Relaxed structures: I-42m Cu2HgSiTe4(001) on C2/m GaTe(20-1)

4 cells of Cu2HgSiTe4(001) on 3 of GaTe(20-1), with [100] along [010]; the film is strained by −0.2% and −3.3% in the plane and +2.4% along its normal. The learned potential PET-MAD placed the film on the substrate, for up to three pairs of terminations. DFT then relaxed up to 6 Å on each side of the interface, with the rest of the substrate held and the rest of the film rigid, and the same atoms of each slab alone.

The interface (32 Cu, 54 Ga, 16 Hg, 16 Si and 118 Te atoms), relaxed in r2SCAN+rVV10:
236
Lattice="-12.2137 0 0 -6.1069 -11.8419 0 0 0 60.48" pbc="T T F"
Te -10.179 -2.716 7.745
Te -6.107 -2.716 7.745
Te -2.036 -2.716 7.745
Te -14.253 -10.886 8.469
Te -10.182 -10.886 8.469
Te -6.111 -10.886 8.469
Te -12.216 -6.365 8.573
Te -8.144 -6.365 8.573
Te -4.073 -6.365 8.573
Ga -12.217 -1.634 9.095
Ga -8.146 -1.634 9.095
Ga -4.075 -1.634 9.095
Ga -14.256 -4.822 9.358
Ga -10.184 -4.822 9.358
Ga -6.113 -4.822 9.358
Ga -16.29 -10.267 10.096
Ga -12.219 -10.267 10.096
Ga -8.148 -10.267 10.096
Ga -16.285 -7.938 10.765
Ga -12.214 -7.938 10.765
Ga -8.143 -7.938 10.765
Ga -12.212 -1.551 11.511
Ga -8.141 -1.551 11.511
Ga -4.07 -1.551 11.511
Ga -14.25 -4.721 11.774
Ga -10.179 -4.721 11.774
Ga -6.107 -4.721 11.774
Te -10.178 -0.006 12.278
Te -6.107 -0.006 12.278
Te -2.036 -0.006 12.278
Te -14.249 -7.308 12.396
Te -10.178 -7.308 12.396
Te -6.107 -7.308 12.396
Te -12.214 -3.644 13.129
Te -8.143 -3.644 13.129
Te -4.071 -3.644 13.129
Te -14.249 -9.995 15.283
Te -10.178 -9.995 15.283
Te -6.107 -9.995 15.283
Te -12.214 -6.331 16.016
Te -8.143 -6.331 16.016
Te -4.071 -6.331 16.016
Te -10.178 -1.791 16.134
Te -6.107 -1.791 16.134
Te -2.036 -1.791 16.134
Ga -16.285 -8.925 16.626
Ga -12.214 -8.925 16.626
Ga -8.143 -8.925 16.626
Ga -12.214 -0.243 16.908
Ga -8.143 -0.243 16.908
Ga -4.071 -0.243 16.908
Ga -14.249 -5.716 17.647
Ga -10.178 -5.716 17.647
Ga -6.107 -5.716 17.647
Ga -10.178 -3.376 18.306
Ga -6.107 -3.376 18.306
Ga -2.036 -3.376 18.306
Ga -16.285 -8.85 19.046
Ga -12.214 -8.85 19.046
Ga -8.143 -8.85 19.046
Ga -12.214 -0.168 19.328
Ga -8.142 -0.168 19.328
Ga -4.071 -0.168 19.328
Te -14.249 -7.301 19.82
Te -10.178 -7.301 19.82
Te -6.107 -7.301 19.82
Te -12.214 -2.761 19.938
Te -8.143 -2.761 19.938
Te -4.071 -2.761 19.938
Te -16.285 -10.939 20.671
Te -12.214 -10.939 20.671
Te -8.143 -10.939 20.671
Te -12.214 -5.449 22.825
Te -8.143 -5.449 22.825
Te -4.071 -5.449 22.825
Te -10.165 -9.115 23.62
Te -6.113 -9.107 23.627
Te -10.178 -1.785 23.558
Te -6.107 -1.785 23.558
Te -2.036 -1.785 23.558
Te -14.245 -9.106 23.667
Ga -14.25 -4.376 24.172
Ga -10.175 -4.373 24.176
Ga -6.109 -4.366 24.158
Ga -12.192 -7.57 24.399
Ga -8.144 -7.564 24.407
Ga -4.081 -7.568 24.401
Ga -12.216 -1.188 25.182
Ga -8.145 -1.173 25.191
Ga -4.066 -1.175 25.185
Ga -10.172 -10.678 25.816
Ga -6.114 -10.689 25.806
Ga -14.244 -10.682 25.856
Ga -14.252 -4.278 26.597
Ga -10.168 -4.275 26.6
Ga -6.114 -4.197 26.568
Ga -4.097 -7.555 26.821
Ga -12.155 -7.542 26.81
Ga -8.171 -7.492 26.827
Te -8.133 -10.079 27.439
Te -12.218 -2.742 27.374
Te -8.156 -2.705 27.407
Te -4.054 -2.717 27.394
Te -16.312 -10.119 27.477
Te -12.191 -10.109 27.483
Te -14.226 -6.49 28.1
Te -6.116 -6.341 28.101
Te -10.181 -6.406 28.192
Cu -13.395 -6.394 30.615
Cu -6.867 -6.293 30.622
Cu -7.059 -0.401 30.977
Cu -0.95 -0.399 31.094
Te -14.697 -10.404 31.216
Te -11.711 -8.074 31.241
Te -8.528 -4.586 31.224
Te -5.541 -2.252 31.203
Te -8.625 -10.421 31.3
Te -5.53 -8.223 31.341
Te -2.475 -4.429 31.311
Te -11.605 -2.229 31.274
Hg -10.118 -6.326 32.782
Hg -3.997 -6.316 32.783
Hg -10.091 -0.376 32.814
Hg -4.045 -0.445 32.813
Si -13.181 -9.273 32.93
Si -7.055 -3.385 32.918
Si -7.093 -9.305 33
Si -13.135 -3.345 32.981
Te -11.767 -10.671 34.514
Te -5.647 -10.69 34.549
Te -14.589 -7.892 34.523
Te -8.494 -7.878 34.539
Te -11.742 -4.771 34.533
Te -5.645 -4.761 34.516
Te -8.464 -1.987 34.508
Te -2.368 -1.968 34.541
Cu -16.222 -9.289 35.906
Cu -10.116 -9.289 35.906
Cu -13.17 -6.327 35.923
Cu -7.063 -6.327 35.923
Cu -10.116 -3.368 35.906
Cu -4.009 -3.368 35.906
Cu -7.063 -0.406 35.923
Cu -0.956 -0.406 35.923
Te -14.832 -10.896 37.307
Te -8.725 -10.896 37.307
Te -11.505 -7.678 37.302
Te -5.398 -7.678 37.302
Te -8.725 -4.975 37.307
Te -2.618 -4.975 37.307
Te -11.505 -1.757 37.302
Te -5.398 -1.757 37.302
Hg -13.167 -9.284 38.916
Hg -7.06 -9.284 38.916
Si -10.116 -6.327 38.942
Si -4.009 -6.327 38.942
Hg -13.167 -3.363 38.916
Hg -7.06 -3.363 38.916
Si -10.116 -0.406 38.942
Si -4.009 -0.406 38.942
Te -17.626 -10.883 40.56
Te -11.519 -10.883 40.56
Te -14.82 -7.693 40.56
Te -8.713 -7.693 40.56
Te -11.519 -4.962 40.56
Te -5.412 -4.962 40.56
Te -8.713 -1.772 40.56
Te -2.607 -1.772 40.56
Cu -13.169 -6.328 41.943
Cu -7.062 -6.328 41.943
Cu -7.062 -0.408 41.943
Cu -0.955 -0.408 41.943
Cu -16.224 -9.287 41.961
Cu -10.117 -9.287 41.961
Cu -10.117 -3.366 41.961
Cu -4.01 -3.366 41.961
Te -14.558 -10.639 43.34
Te -8.452 -10.639 43.34
Te -11.778 -7.935 43.345
Te -5.671 -7.935 43.345
Te -14.558 -4.718 43.34
Te -8.452 -4.718 43.34
Te -11.778 -2.014 43.345
Te -5.671 -2.014 43.345
Si -13.17 -9.287 44.98
Si -7.063 -9.287 44.98
Hg -10.114 -6.324 44.954
Hg -4.007 -6.324 44.954
Si -13.17 -3.366 44.98
Si -7.063 -3.366 44.98
Hg -10.114 -0.403 44.954
Hg -4.007 -0.403 44.954
Te -11.767 -10.653 46.598
Te -5.66 -10.653 46.598
Te -14.573 -7.923 46.598
Te -8.466 -7.923 46.598
Te -11.767 -4.732 46.598
Te -5.66 -4.732 46.598
Te -8.466 -2.002 46.598
Te -2.359 -2.002 46.598
Cu -16.222 -9.289 47.981
Cu -10.116 -9.289 47.981
Cu -13.17 -6.327 47.998
Cu -7.063 -6.327 47.998
Cu -10.116 -3.368 47.981
Cu -4.009 -3.368 47.981
Cu -7.063 -0.406 47.998
Cu -0.956 -0.406 47.998
Te -14.813 -10.855 49.381
Te -8.707 -10.855 49.381
Te -11.528 -7.72 49.379
Te -5.421 -7.72 49.379
Te -8.706 -4.934 49.381
Te -2.6 -4.934 49.381
Te -11.528 -1.799 49.379
Te -5.421 -1.799 49.379
Si -10.117 -6.327 50.965
Si -4.011 -6.327 50.965
Si -10.117 -0.406 50.965
Si -4.011 -0.406 50.965
Hg -13.176 -9.287 51.12
Hg -7.07 -9.287 51.12
Hg -13.176 -3.366 51.12
Hg -7.07 -3.366 51.12
Te -14.68 -7.422 52.649
Te -8.573 -7.422 52.649
Te -8.573 -1.501 52.649
Te -2.467 -1.501 52.649
Te -17.747 -11.13 52.65
Te -11.64 -11.13 52.65
Cu -16.223 -9.269 52.743
Cu -10.116 -9.269 52.743
Te -11.64 -5.209 52.65
Te -5.533 -5.209 52.65
Cu -10.116 -3.348 52.743
Cu -4.009 -3.348 52.743

The strained slab of I-42m Cu2HgSiTe4(001) alone (32 Cu, 16 Hg, 16 Si and 64 Te atoms), relaxed in r2SCAN+rVV10:
128
Lattice="-12.2137 0 0 -6.1069 -11.8419 0 0 0 35.84" pbc="T T F"
Cu -13.179 -6.33 7.116
Cu -7.071 -6.329 7.115
Cu -7.072 -0.409 7.114
Cu -0.965 -0.408 7.118
Te -14.714 -10.411 7.216
Te -8.607 -10.41 7.22
Te -11.628 -8.158 7.217
Te -5.519 -8.156 7.216
Te -8.607 -4.489 7.218
Te -2.501 -4.49 7.219
Te -11.627 -2.236 7.218
Te -5.52 -2.236 7.215
Hg -10.112 -6.328 8.795
Hg -4.006 -6.329 8.796
Hg -10.112 -0.407 8.795
Hg -4.006 -0.408 8.795
Si -13.168 -9.288 8.897
Si -7.059 -9.286 8.898
Si -13.167 -3.367 8.898
Si -7.059 -3.365 8.897
Te -11.761 -10.674 10.498
Te -5.654 -10.674 10.498
Te -14.572 -7.901 10.5
Te -8.466 -7.901 10.5
Te -11.761 -4.754 10.498
Te -5.655 -4.753 10.499
Te -8.465 -1.98 10.5
Te -2.359 -1.98 10.5
Cu -16.22 -9.288 11.875
Cu -10.113 -9.288 11.875
Cu -13.168 -6.326 11.892
Cu -7.061 -6.326 11.892
Cu -10.113 -3.367 11.875
Cu -4.006 -3.367 11.875
Cu -7.061 -0.405 11.892
Cu -0.954 -0.405 11.892
Te -14.829 -10.895 13.277
Te -8.722 -10.895 13.277
Te -11.503 -7.678 13.272
Te -5.396 -7.678 13.272
Te -8.722 -4.974 13.277
Te -2.616 -4.974 13.277
Te -11.503 -1.757 13.272
Te -5.396 -1.757 13.272
Hg -13.165 -9.284 14.886
Hg -7.058 -9.284 14.886
Si -10.114 -6.326 14.912
Si -4.007 -6.326 14.912
Hg -13.165 -3.363 14.886
Hg -7.058 -3.363 14.886
Si -10.114 -0.405 14.912
Si -4.007 -0.405 14.912
Te -17.624 -10.883 16.529
Te -11.517 -10.883 16.529
Te -14.818 -7.692 16.53
Te -8.711 -7.692 16.53
Te -11.517 -4.962 16.529
Te -5.41 -4.962 16.529
Te -8.711 -1.771 16.53
Te -2.604 -1.771 16.53
Cu -16.221 -9.287 17.93
Cu -10.114 -9.287 17.93
Cu -13.167 -6.328 17.913
Cu -7.06 -6.328 17.913
Cu -10.114 -3.366 17.93
Cu -4.008 -3.366 17.93
Cu -7.06 -0.407 17.913
Cu -0.953 -0.407 17.913
Te -14.556 -10.638 19.309
Te -8.449 -10.638 19.309
Te -11.776 -7.934 19.315
Te -5.669 -7.934 19.315
Te -14.556 -4.717 19.309
Te -8.449 -4.717 19.309
Te -11.776 -2.014 19.315
Te -5.669 -2.014 19.315
Si -13.167 -9.287 20.95
Si -7.06 -9.287 20.95
Hg -10.111 -6.323 20.924
Hg -4.005 -6.323 20.924
Si -13.167 -3.366 20.95
Si -7.06 -3.366 20.95
Hg -10.111 -0.402 20.924
Hg -4.005 -0.402 20.924
Te -11.764 -10.653 22.568
Te -5.658 -10.653 22.568
Te -14.57 -7.922 22.567
Te -8.463 -7.922 22.567
Te -11.764 -4.732 22.568
Te -5.658 -4.732 22.568
Te -8.463 -2.001 22.567
Te -2.357 -2.001 22.567
Cu -16.22 -9.288 23.951
Cu -10.113 -9.288 23.951
Cu -13.168 -6.326 23.968
Cu -7.061 -6.326 23.968
Cu -10.113 -3.367 23.951
Cu -4.006 -3.367 23.951
Cu -7.061 -0.405 23.968
Cu -0.954 -0.405 23.968
Te -11.526 -7.719 25.349
Te -5.419 -7.719 25.349
Te -11.526 -1.798 25.349
Te -5.419 -1.798 25.349
Te -14.811 -10.855 25.35
Te -8.704 -10.855 25.35
Te -8.704 -4.934 25.35
Te -2.597 -4.934 25.35
Si -10.115 -6.327 26.934
Si -4.008 -6.327 26.934
Si -10.115 -0.406 26.934
Si -4.008 -0.406 26.934
Hg -13.174 -9.286 27.09
Hg -7.067 -9.286 27.09
Hg -13.174 -3.365 27.09
Hg -7.067 -3.365 27.09
Te -17.744 -11.13 28.62
Te -11.637 -11.13 28.62
Te -14.678 -7.422 28.619
Te -8.571 -7.422 28.619
Te -11.637 -5.209 28.62
Te -5.53 -5.209 28.62
Te -8.571 -1.501 28.619
Te -2.464 -1.501 28.619
Cu -16.221 -9.268 28.713
Cu -10.114 -9.268 28.713
Cu -10.114 -3.347 28.713
Cu -4.007 -3.347 28.713
